Relaxed surfaces of Ni2GeAs (P-6m2)

Miller indices refer to the conventional cell with roughly a = 3.5 Å, c = 5.1 Å. A slab's termination, or an adsorbate's site, needn't be the most stable one. Unless it was free, the lattice is the bulk crystal's, which may come from another functional.

A (10-11) slab (8 As, 8 Ge and 16 Ni atoms), relaxed in RPBE with the first 14 atoms held:
32
Lattice="6.23 0 0 -2.1606 7.0124 0 0 0 24.7282" pbc="T T F"
As 5.024 1.548 10.8
As 3.943 5.054 10.8
Ni 2.931 2.822 11.026
Ni 1.85 6.329 11.026
Ge 1.909 0.588 11.247
Ge 0.828 4.094 11.247
Ni 4.956 3.447 12.364
Ni 3.876 6.953 12.364
As 2.863 2.802 13.487
As 1.783 6.308 13.487
Ni 1.85 0.57 13.714
Ni 0.77 4.076 13.714
Ge -0.252 1.842 13.934
Ge -1.332 5.348 13.934
As 0.759 0.303 8.007
As -0.07 3.841 8.032
Ni 5.047 1.693 8.428
Ni 4.044 5.066 8.387
Ge 1.95 6.081 8.401
Ge 2.879 3.065 8.455
Ni 2.814 0.843 9.037
Ni 0.854 2.278 9.681
Ni -0.191 5.6 9.716
Ni 3.866 1.195 15.018
Ni 2.822 4.684 14.959
Ni 1.788 2.52 15.627
Ni -0.25 1.362 16.333
Ni -1.383 5.536 16.266
Ge 4.197 3.136 16.498
As 0.72 4.382 16.457
Ge 2.546 6.44 16.561
As 1.979 0.489 16.687

A (10-11) slab (8 As, 8 Ge and 16 Ni atoms), relaxed in RPBE with the first 17 atoms held:
32
Lattice="6.23 0 0 -2.1606 7.0124 0 0 0 24.7282" pbc="T T F"
As 1.979 0.489 6.792
Ge 2.546 6.44 6.917
Ge 4.197 3.136 6.98
As 0.72 4.382 7.021
Ni -0.25 1.362 7.145
Ni -1.383 5.536 7.212
Ni 1.788 2.52 7.852
Ni 3.866 1.195 8.46
Ni 2.822 4.684 8.519
Ge -0.252 1.842 9.544
Ge -1.332 5.348 9.544
Ni 1.85 0.57 9.765
Ni 0.77 4.076 9.765
As 2.863 2.802 9.992
As 1.783 6.308 9.992
Ni 4.956 3.447 11.114
Ni 3.876 6.953 11.114
Ge 1.833 0.487 12.2
Ge 0.96 4.143 12.163
Ni 2.955 2.706 12.43
Ni 1.884 6.426 12.55
As 5.178 1.593 12.688
As 3.94 5.034 12.716
Ni -0.121 5.381 13.882
Ni 0.818 2.574 13.996
Ni 2.725 0.882 14.318
Ge 3.056 3.103 14.938
Ni 5.054 1.406 15.028
Ni 3.964 5.276 15.121
Ge 1.808 6.1 15.132
As 0.867 0.37 15.563
As -0.445 3.725 15.649

A (10-11) slab with C added as an adsorbate (8 As, 1 C, 8 Ge and 16 Ni atoms), relaxed in RPBE with the first 17 atoms held:
33
Lattice="6.23 0 0 -2.1606 7.0124 0 0 0 24.7282" pbc="T T F"
As 0.759 0.303 6.757
As -0.07 3.841 6.782
Ni 4.044 5.066 7.137
Ni 5.047 1.693 7.178
Ge 2.879 3.065 7.205
Ge 1.95 6.081 7.151
Ni 2.814 0.843 7.787
Ni 0.854 2.278 8.431
Ni -0.191 5.6 8.466
As 5.024 1.548 9.55
As 3.943 5.054 9.55
Ni 2.931 2.822 9.776
Ni 1.85 6.329 9.776
Ge 1.909 0.588 9.997
Ge 0.828 4.094 9.997
Ni 4.956 3.447 11.114
Ni 3.876 6.953 11.114
As 2.828 2.78 12.239
As 1.879 6.331 12.405
Ni 0.795 4.136 12.47
Ge -0.334 1.864 12.569
Ge -1.389 5.297 12.643
Ni 1.776 0.533 12.759
Ni 3.844 1.339 13.971
Ni 3.002 4.465 14.04
C 1.912 0.802 14.668
Ni 0.114 1.564 14.822
As 0.736 4.017 14.901
Ni -0.946 5.983 14.945
Ge 2.911 6.57 15.175
Ge 4.51 3.212 15.562
Ni 2.303 2.417 15.654
As 2.84 0.177 16.376

A (10-11) slab with C added as an adsorbate (8 As, 1 C, 8 Ge and 16 Ni atoms), relaxed in RPBE with the first 17 atoms held:
33
Lattice="6.23 0 0 -2.1606 7.0124 0 0 0 24.7282" pbc="T T F"
As 0.759 0.303 6.757
As -0.07 3.841 6.782
Ni 4.044 5.066 7.137
Ni 5.047 1.693 7.178
Ge 2.879 3.065 7.205
Ge 1.95 6.081 7.151
Ni 2.814 0.843 7.787
Ni 0.854 2.278 8.431
Ni -0.191 5.6 8.466
As 5.024 1.548 9.55
As 3.943 5.054 9.55
Ni 2.931 2.822 9.776
Ni 1.85 6.329 9.776
Ge 1.909 0.588 9.997
Ge 0.828 4.094 9.997
Ni 4.956 3.447 11.114
Ni 3.876 6.953 11.114
As 2.838 2.859 12.193
As 1.797 6.297 12.28
Ni 1.881 0.534 12.418
Ni 0.759 4.131 12.518
Ge -0.118 1.886 12.683
Ge -1.361 5.328 12.722
Ni 4.002 1.322 13.533
Ni 2.801 4.631 13.919
Ni 1.875 2.24 14.428
As 0.445 4.091 14.99
Ni -0.284 1.473 15.131
Ni -1.469 5.972 15.075
Ge 2.381 6.606 15.181
Ge 4.063 3.074 15.344
C 1.425 0.74 15.453
As 0.259 6.67 16.644

A (10-11) slab (8 As, 8 Ge and 16 Ni atoms), relaxed in RPBE with the first 17 atoms held:
32
Lattice="6.23 0 0 -2.1606 7.0124 0 0 0 24.7282" pbc="T T F"
As 0.759 0.303 6.757
As -0.07 3.841 6.782
Ni 4.044 5.066 7.137
Ni 5.047 1.693 7.178
Ge 2.879 3.065 7.205
Ge 1.95 6.081 7.151
Ni 2.814 0.843 7.787
Ni 0.854 2.278 8.431
Ni -0.191 5.6 8.466
As 5.024 1.548 9.55
As 3.943 5.054 9.55
Ni 2.931 2.822 9.776
Ni 1.85 6.329 9.776
Ge 1.909 0.588 9.997
Ge 0.828 4.094 9.997
Ni 4.956 3.447 11.114
Ni 3.876 6.953 11.114
As 2.809 2.744 12.175
As 1.745 6.323 12.244
Ni 1.76 0.526 12.624
Ni 0.692 4.106 12.557
Ge -1.373 5.339 12.618
Ge -0.283 1.845 12.756
Ni 2.827 4.64 13.651
Ni 3.834 1.216 13.777
Ni 1.754 2.533 14.378
Ni -1.386 5.553 14.956
Ni -0.271 1.34 15.122
Ge 4.198 3.161 15.223
As 0.717 4.398 15.247
Ge 2.538 6.409 15.231
As 1.958 0.505 15.452

A (10-11) slab with CH3 added as an adsorbate (8 As, 1 C, 8 Ge, 3 H and 16 Ni atoms), relaxed in RPBE with the first 17 atoms held:
36
Lattice="6.23 0 0 -2.1606 7.0124 0 0 0 24.7282" pbc="T T F"
As 0.759 0.303 6.757
As -0.07 3.841 6.782
Ni 4.044 5.066 7.137
Ni 5.047 1.693 7.178
Ge 2.879 3.065 7.205
Ge 1.95 6.081 7.151
Ni 2.814 0.843 7.787
Ni 0.854 2.278 8.431
Ni -0.191 5.6 8.466
As 5.024 1.548 9.55
As 3.943 5.054 9.55
Ni 2.931 2.822 9.776
Ni 1.85 6.329 9.776
Ge 1.909 0.588 9.997
Ge 0.828 4.094 9.997
Ni 4.956 3.447 11.114
Ni 3.876 6.953 11.114
As 2.847 2.923 12.15
As 1.741 6.262 12.263
Ni 1.89 0.632 12.425
Ge -0.366 1.781 12.702
Ni 0.685 4.05 12.698
Ge -1.397 5.373 12.66
Ni 2.737 4.971 14.018
Ni 4.016 0.813 14.088
Ni 2.057 2.452 14.234
As 1.811 0.264 14.898
Ni -0.225 2.054 15.046
Ni -1.161 5.027 14.969
As 0.918 4.154 15.367
Ge 3.904 3.016 15.568
Ge 3.304 6.702 15.654
C 3.539 2.897 17.546
H 3.041 1.945 17.766
H 2.899 3.731 17.857
H 4.497 2.948 18.079

A (10-11) slab with CH3 added as an adsorbate (8 As, 1 C, 8 Ge, 3 H and 16 Ni atoms), relaxed in RPBE with the first 17 atoms held:
36
Lattice="6.23 0 0 -2.1606 7.0124 0 0 0 24.7282" pbc="T T F"
As 1.979 0.489 6.792
Ge 2.546 6.44 6.917
Ge 4.197 3.136 6.98
As 0.72 4.382 7.021
Ni -0.25 1.362 7.145
Ni -1.383 5.536 7.212
Ni 1.788 2.52 7.852
Ni 3.866 1.195 8.46
Ni 2.822 4.684 8.519
Ge -0.252 1.842 9.544
Ge -1.332 5.348 9.544
Ni 1.85 0.57 9.765
Ni 0.77 4.076 9.765
As 2.863 2.802 9.992
As 1.783 6.308 9.992
Ni 4.956 3.447 11.114
Ni 3.876 6.953 11.114
Ge 1.884 0.423 12.179
Ge 0.986 4.156 12.168
Ni 2.941 2.659 12.427
As 5.222 1.623 12.643
As 3.94 5.019 12.685
Ni 1.958 6.459 12.73
Ni -0.142 5.357 13.856
Ni 0.764 2.637 14.063
Ni 2.595 0.889 14.36
Ge 3.003 3.145 14.886
Ni 4.908 1.49 14.964
Ni 3.858 5.332 15.062
Ge 1.686 6.14 15.277
As 0.693 0.445 15.571
As -0.548 3.805 15.675
C 1.036 0.683 17.535
H 1.432 1.689 17.71
H -0.397 6.939 17.849
H 0.09 0.542 18.069

A (10-11) slab (8 As, 8 Ge and 16 Ni atoms), relaxed in RPBE with the first 17 atoms held:
32
Lattice="6.23 0 0 -2.1606 7.0124 0 0 0 24.7282" pbc="T T F"
As 0.759 0.303 6.757
As -0.07 3.841 6.782
Ni 4.044 5.066 7.137
Ni 5.047 1.693 7.178
Ge 2.879 3.065 7.205
Ge 1.95 6.081 7.151
Ni 2.814 0.843 7.787
Ni 0.854 2.278 8.431
Ni -0.191 5.6 8.466
As 5.024 1.548 9.55
As 3.943 5.054 9.55
Ni 2.931 2.822 9.776
Ni 1.85 6.329 9.776
Ge 1.909 0.588 9.997
Ge 0.828 4.094 9.997
Ni 4.956 3.447 11.114
Ni 3.876 6.953 11.114
As 2.834 2.908 12.149
As 1.715 6.246 12.217
Ni 1.881 0.603 12.439
Ge -0.339 1.784 12.745
Ni 0.672 4.053 12.697
Ge -1.377 5.38 12.664
Ni 2.758 4.932 13.914
Ni 4.02 0.786 14.036
Ni 1.949 2.416 14.217
As 1.85 0.24 14.97
Ni -1.144 5.034 14.982
Ni -0.237 1.987 15.159
Ge 3.943 3.026 15.179
As 0.953 4.15 15.427
Ge 3.258 6.632 15.632

A (20-21) slab (12 As, 12 Ge and 24 Ni atoms), relaxed in RPBE with the first 22 atoms held:
48
Lattice="7.3377 0 0 1.8344 10.5595 0 0 0 22.9456" pbc="T T F"
Ge 1.834 9.285 9.895
Ge 5.503 9.285 9.895
Ni 1.834 2.64 10.02
Ni 5.503 2.64 10.02
As 3.669 6.565 10.148
As 7.338 6.565 10.148
Ni 1.834 5.051 10.781
Ni 5.503 5.051 10.781
Ge 3.669 3.527 11.411
Ge 7.338 3.527 11.411
Ni 1.834 7.442 11.535
Ni 5.503 7.442 11.535
As 1.834 0.807 11.663
As 5.503 0.807 11.663
Ni 1.834 9.853 12.296
Ni 5.503 9.853 12.296
Ge 3.669 8.329 12.926
Ge 7.338 8.329 12.926
Ni 3.669 1.684 13.05
Ni 7.338 1.684 13.05
As 1.834 5.609 13.178
As 5.503 5.609 13.178
As 5.504 7.62 7.086
As 1.833 8.017 7.208
Ni 3.391 6.254 7.7
Ni 7.615 6.252 7.694
Ge 5.502 5.099 7.789
Ge 1.834 4.54 8.007
As 3.681 1.657 8.583
As 7.325 1.672 8.583
Ni 3.739 8.476 8.585
Ni 7.266 8.467 8.59
Ni 3.803 4.057 9.017
Ni 7.202 4.066 9.022
Ni 1.827 0.28 9.357
Ni 5.511 0.266 9.374
Ni 3.677 4.129 13.691
Ni 7.33 4.131 13.687
Ge 1.833 2.698 14.382
Ge 5.504 2.693 14.386
Ni 3.525 6.538 14.516
Ni 7.485 6.538 14.518
As 1.837 10.294 14.71
As 5.507 10.542 14.719
Ni 3.886 8.952 15.18
Ni 7.128 8.952 15.179
Ge 5.504 7.155 15.708
Ge 1.837 7.74 15.862

A (20-21) slab with C added as an adsorbate (12 As, 1 C, 12 Ge and 24 Ni atoms), relaxed in RPBE with the first 24 atoms held:
49
Lattice="7.3377 0 0 1.8344 10.5595 0 0 0 22.9456" pbc="T T F"
As 5.504 7.62 5.836
As 1.833 8.017 5.958
Ni 7.615 6.252 6.444
Ge 5.502 5.099 6.539
Ni 3.391 6.254 6.45
Ge 1.834 4.54 6.757
As 3.681 1.657 7.333
As 7.325 1.672 7.333
Ni 3.739 8.476 7.335
Ni 7.266 8.467 7.34
Ni 3.803 4.057 7.767
Ni 7.202 4.066 7.772
Ni 1.827 0.28 8.107
Ni 5.511 0.266 8.124
Ge 1.834 9.285 8.645
Ge 5.503 9.285 8.645
Ni 1.834 2.64 8.77
Ni 5.503 2.64 8.77
As 3.669 6.565 8.898
As 7.338 6.565 8.898
Ni 1.834 5.051 9.531
Ni 5.503 5.051 9.531
Ge 3.669 3.527 10.161
Ge 7.338 3.527 10.161
Ni 1.881 7.442 10.336
Ni 5.458 7.487 10.272
As 1.836 0.871 10.415
As 5.498 0.976 10.489
Ni 1.802 9.971 10.997
Ni 5.537 9.964 11.042
Ge 7.342 8.423 11.514
Ge 3.663 8.499 11.672
Ni 3.47 1.797 11.923
Ni 7.529 1.797 11.931
As 1.866 5.576 11.982
As 5.474 5.867 12.056
Ni 3.836 4.213 12.431
Ni 7.169 4.232 12.397
Ge 5.505 2.574 13
Ni 3.569 6.636 13.25
Ni 7.433 6.617 13.164
Ge 1.831 3.039 13.329
As 1.923 10.486 13.432
As 5.383 10.531 13.478
Ni 7.305 9.244 13.734
Ni 3.672 9.035 13.993
C 7.335 7.648 14.75
Ge 5.415 7.495 14.846
Ge 1.912 7.574 14.945

A (20-21) slab with C added as an adsorbate (12 As, 1 C, 12 Ge and 24 Ni atoms), relaxed in RPBE with the first 24 atoms held:
49
Lattice="7.3377 0 0 1.8344 10.5595 0 0 0 22.9456" pbc="T T F"
As 5.504 7.62 5.836
As 1.833 8.017 5.958
Ni 7.615 6.252 6.444
Ge 5.502 5.099 6.539
Ni 3.391 6.254 6.45
Ge 1.834 4.54 6.757
As 3.681 1.657 7.333
As 7.325 1.672 7.333
Ni 3.739 8.476 7.335
Ni 7.266 8.467 7.34
Ni 3.803 4.057 7.767
Ni 7.202 4.066 7.772
Ni 1.827 0.28 8.107
Ni 5.511 0.266 8.124
Ge 1.834 9.285 8.645
Ge 5.503 9.285 8.645
Ni 1.834 2.64 8.77
Ni 5.503 2.64 8.77
As 3.669 6.565 8.898
As 7.338 6.565 8.898
Ni 1.834 5.051 9.531
Ni 5.503 5.051 9.531
Ge 3.669 3.527 10.161
Ge 7.338 3.527 10.161
Ni 5.431 7.474 10.272
As 1.848 0.831 10.409
Ni 1.922 7.449 10.36
As 5.497 0.993 10.472
Ni 5.605 9.973 11.064
Ni 9.063 9.997 11.081
Ge 7.332 8.297 11.464
Ge 3.674 8.604 11.624
Ni 3.421 1.821 11.945
Ni 0.338 1.878 11.942
As 1.87 5.414 11.867
As 5.571 6.026 12.219
Ni 3.977 4.263 12.406
Ni 7.13 4.305 12.441
Ge 5.547 2.524 12.899
Ni 3.386 6.649 13.16
Ge 1.894 3.109 13.421
Ni 7.98 6.862 13.379
As 0.09 0.094 13.502
Ni 7.27 9.446 13.465
As 5.228 10.488 13.481
Ni 3.469 8.955 14.023
C 2.177 7.589 14.196
Ge 5.752 7.722 14.441
Ge 8.336 8.481 15.508

A (20-21) slab (12 As, 12 Ge and 24 Ni atoms), relaxed in RPBE with the first 24 atoms held:
48
Lattice="7.3377 0 0 1.8344 10.5595 0 0 0 22.9456" pbc="T T F"
As 5.504 7.62 5.836
As 1.833 8.017 5.958
Ni 7.615 6.252 6.444
Ge 5.502 5.099 6.539
Ni 3.391 6.254 6.45
Ge 1.834 4.54 6.757
As 3.681 1.657 7.333
As 7.325 1.672 7.333
Ni 3.739 8.476 7.335
Ni 7.266 8.467 7.34
Ni 3.803 4.057 7.767
Ni 7.202 4.066 7.772
Ni 1.827 0.28 8.107
Ni 5.511 0.266 8.124
Ge 1.834 9.285 8.645
Ge 5.503 9.285 8.645
Ni 1.834 2.64 8.77
Ni 5.503 2.64 8.77
As 3.669 6.565 8.898
As 7.338 6.565 8.898
Ni 1.834 5.051 9.531
Ni 5.503 5.051 9.531
Ge 3.669 3.527 10.161
Ge 7.338 3.527 10.161
Ni 5.496 7.492 10.245
As 1.835 0.918 10.424
Ni 1.854 7.43 10.373
As 5.501 0.978 10.486
Ni 1.82 9.979 10.953
Ni 5.533 9.972 11.061
Ge 3.667 8.506 11.602
Ge 7.35 8.462 11.58
Ni 3.509 1.829 11.887
Ni 7.475 1.771 11.947
As 1.845 5.46 11.918
As 5.512 5.912 12.059
Ni 3.883 4.236 12.432
Ni 7.136 4.232 12.42
Ge 5.504 2.567 13.098
Ni 3.408 6.676 13.184
Ni 7.634 6.677 13.201
Ge 1.832 3.009 13.327
As 1.883 10.362 13.397
As 3.676 0.112 13.502
Ni 3.942 9.028 13.9
Ni 7.13 9.07 13.85
Ge 5.541 7.219 14.448
Ge 1.854 7.911 14.646

A (20-21) slab with CH3 added as an adsorbate (12 As, 1 C, 12 Ge, 3 H and 24 Ni atoms), relaxed in RPBE with the first 24 atoms held:
52
Lattice="7.3377 0 0 1.8344 10.5595 0 0 0 22.9456" pbc="T T F"
Ge 1.837 7.74 5.833
Ge 5.504 7.155 5.988
Ni 3.886 8.952 6.516
Ni 7.128 8.952 6.517
As 1.837 10.294 6.985
As 5.507 10.542 6.977
Ni 3.525 6.538 7.179
Ni 7.485 6.538 7.178
Ge 1.833 2.698 7.314
Ge 5.504 2.693 7.309
Ni 3.677 4.129 8.005
Ni 7.33 4.131 8.009
As 1.834 5.609 8.518
As 5.503 5.609 8.518
Ni 3.669 1.684 8.645
Ni 7.338 1.684 8.645
Ge 3.669 8.329 8.77
Ge 7.338 8.329 8.77
Ni 1.834 9.853 9.4
Ni 5.503 9.853 9.4
As 1.834 0.807 10.033
As 5.503 0.807 10.033
Ni 1.834 7.442 10.161
Ni 5.503 7.442 10.161
Ge 3.637 3.423 10.287
Ge 7.354 3.399 10.299
Ni 5.503 4.982 10.782
Ni 1.818 5.002 10.904
As 3.681 6.487 11.644
As 7.317 6.488 11.639
Ni 5.46 2.511 11.656
Ge 5.496 9.435 11.75
Ni 1.866 2.65 11.866
Ge 1.847 9.11 11.943
Ni 1.722 0.249 12.328
Ni 5.627 0.188 12.325
Ni 3.914 4.131 12.641
Ni 7.081 4.111 12.64
As 3.697 1.577 13.127
As 7.296 1.713 13.148
Ni 3.899 8.414 13.146
Ni 7.098 8.394 13.14
Ge 1.835 4.469 13.605
Ni 3.335 6.209 14.045
Ni 7.663 6.194 14.04
Ge 5.5 4.827 14.334
As 1.825 7.998 14.48
As 5.5 7.384 14.706
H 5.269 2.816 15.94
C 5.492 3.877 16.102
H 6.476 3.982 16.575
H 4.723 4.324 16.743

A (20-21) slab with CH3 added as an adsorbate (12 As, 1 C, 12 Ge, 3 H and 24 Ni atoms), relaxed in RPBE with the first 24 atoms held:
52
Lattice="7.3377 0 0 1.8344 10.5595 0 0 0 22.9456" pbc="T T F"
As 5.504 7.62 5.836
As 1.833 8.017 5.958
Ni 7.615 6.252 6.444
Ge 5.502 5.099 6.539
Ni 3.391 6.254 6.45
Ge 1.834 4.54 6.757
As 3.681 1.657 7.333
As 7.325 1.672 7.333
Ni 3.739 8.476 7.335
Ni 7.266 8.467 7.34
Ni 3.803 4.057 7.767
Ni 7.202 4.066 7.772
Ni 1.827 0.28 8.107
Ni 5.511 0.266 8.124
Ge 1.834 9.285 8.645
Ge 5.503 9.285 8.645
Ni 1.834 2.64 8.77
Ni 5.503 2.64 8.77
As 3.669 6.565 8.898
As 7.338 6.565 8.898
Ni 1.834 5.051 9.531
Ni 5.503 5.051 9.531
Ge 3.669 3.527 10.161
Ge 7.338 3.527 10.161
Ni 5.509 7.497 10.253
As 5.501 0.949 10.445
Ni 1.829 7.437 10.371
As 1.837 1.022 10.492
Ni 1.855 10.002 10.94
Ni 5.486 9.994 11.016
Ge 3.663 8.498 11.591
Ge 7.345 8.525 11.587
As 1.839 5.476 11.917
Ni 3.648 1.828 11.952
Ni 7.361 1.777 11.997
As 5.511 5.924 12.073
Ni 3.868 4.264 12.405
Ni 7.15 4.252 12.396
Ni 3.405 6.687 13.189
Ni 7.613 6.692 13.176
Ge 5.509 2.667 13.291
Ge 1.834 2.974 13.254
As 3.677 0.049 13.449
As 1.838 10.362 13.38
Ni 3.884 9.048 13.887
Ni 7.14 9.047 13.883
Ge 5.51 7.24 14.456
Ge 1.842 7.89 14.652
C 5.5 2.68 15.3
H 6.076 3.551 15.636
H 5.959 1.762 15.684
H 4.467 2.762 15.658

A (20-21) slab (12 As, 12 Ge and 24 Ni atoms), relaxed in RPBE with the first 24 atoms held:
48
Lattice="7.3377 0 0 1.8344 10.5595 0 0 0 22.9456" pbc="T T F"
Ge 1.837 7.74 5.833
Ge 5.504 7.155 5.988
Ni 3.886 8.952 6.516
Ni 7.128 8.952 6.517
As 1.837 10.294 6.985
As 5.507 10.542 6.977
Ni 3.525 6.538 7.179
Ni 7.485 6.538 7.178
Ge 1.833 2.698 7.314
Ge 5.504 2.693 7.309
Ni 3.677 4.129 8.005
Ni 7.33 4.131 8.009
As 1.834 5.609 8.518
As 5.503 5.609 8.518
Ni 3.669 1.684 8.645
Ni 7.338 1.684 8.645
Ge 3.669 8.329 8.77
Ge 7.338 8.329 8.77
Ni 1.834 9.853 9.4
Ni 5.503 9.853 9.4
As 1.834 0.807 10.033
As 5.503 0.807 10.033
Ni 1.834 7.442 10.161
Ni 5.503 7.442 10.161
Ge 3.637 3.425 10.286
Ge 7.355 3.407 10.294
Ni 5.501 4.996 10.82
Ni 1.82 5.003 10.889
Ni 5.469 2.514 11.643
As 3.669 6.501 11.635
As 7.329 6.501 11.629
Ge 5.494 9.412 11.757
Ni 1.857 2.643 11.853
Ge 1.846 9.145 11.93
Ni 1.745 0.245 12.329
Ni 5.6 0.192 12.325
Ni 3.873 4.096 12.638
Ni 7.125 4.085 12.633
As 3.695 1.581 13.129
As 7.3 1.685 13.145
Ni 3.874 8.429 13.163
Ni 7.125 8.411 13.152
Ge 1.833 4.477 13.624
Ge 5.5 5.074 14.013
Ni 3.342 6.211 14.064
Ni 7.657 6.201 14.061
As 1.827 8.016 14.479
As 5.502 7.542 14.746
